Relaxed structures from a DFT study of a 4-layer stack of InSe in AbbA BccB AbbA BaaB stacking; sites lettered from the bottom, anions in capitals

They can include metastable forms, forms that only their symmetry keeps from distorting, and reference structures, such as a clean host or a free molecule. Many lattices were held, and may come from another functional.

A free-standing sheet (8 In and 8 Se atoms), relaxed in r2SCAN+rVV10:
16
Lattice="3.4685 -2.0026 0 3.4685 2.0026 0 0 0 45" pbc="T T F"
Se 0 0 7.117
In 2.312 0 8.397
In 2.312 0 11.185
Se 0 0 12.465
Se 2.312 0 15.586
In 4.625 0 16.865
In 4.625 0 19.653
Se 2.312 0 20.931
Se 0 0 24.046
In 2.312 0 25.325
In 2.312 0 28.113
Se 0 0 29.392
Se 2.312 0 32.558
In 0 0 33.837
In 0 0 36.625
Se 2.312 0 37.905

A free-standing sheet (8 In and 8 Se atoms), relaxed in rev-vdW-DF2:
16
Lattice="3.4942 -2.0174 0 3.4942 2.0174 0 0 0 46" pbc="T T F"
Se 0 0 7.663
In 2.329 0 8.962
In 2.329 0 11.766
Se 0 0 13.068
Se 2.329 0 16.075
In 4.659 0 17.375
In 4.659 0 20.179
Se 2.329 0 21.479
Se 0 0 24.483
In 2.329 0 25.785
In 2.329 0 28.589
Se 0 0 29.89
Se 2.329 0 32.969
In 0 0 34.27
In 0 0 37.074
Se 2.329 0 38.373

A free-standing sheet (8 In and 8 Se atoms), relaxed in optB86b-vdW:
16
Lattice="3.4831 -2.011 0 3.4831 2.011 0 0 0 46" pbc="T T F"
Se 0 0 7.654
In 2.322 0 8.958
In 2.322 0 11.757
Se 0 0 13.064
Se 2.322 0 16.072
In 4.644 0 17.376
In 4.644 0 20.175
Se 2.322 0 21.48
Se 0 0 24.484
In 2.322 0 25.791
In 2.322 0 28.59
Se 0 0 29.896
Se 2.322 0 32.97
In 0 0 34.277
In 0 0 37.076
Se 2.322 0 38.38

A free-standing sheet (8 In and 8 Se atoms), relaxed in LDA:
16
Lattice="3.422 -1.9757 0 3.422 1.9757 0 0 0 45" pbc="T T F"
Se 0 0 7.552
In 2.281 0 8.833
In 2.281 0 11.576
Se 0 0 12.863
Se 2.281 0 15.729
In 4.563 0 17.014
In 4.563 0 19.757
Se 2.281 0 21.043
Se 0 0 23.912
In 2.281 0 25.199
In 2.281 0 27.943
Se 0 0 29.229
Se 2.281 0 32.181
In 0 0 33.467
In 0 0 36.21
Se 2.281 0 37.492
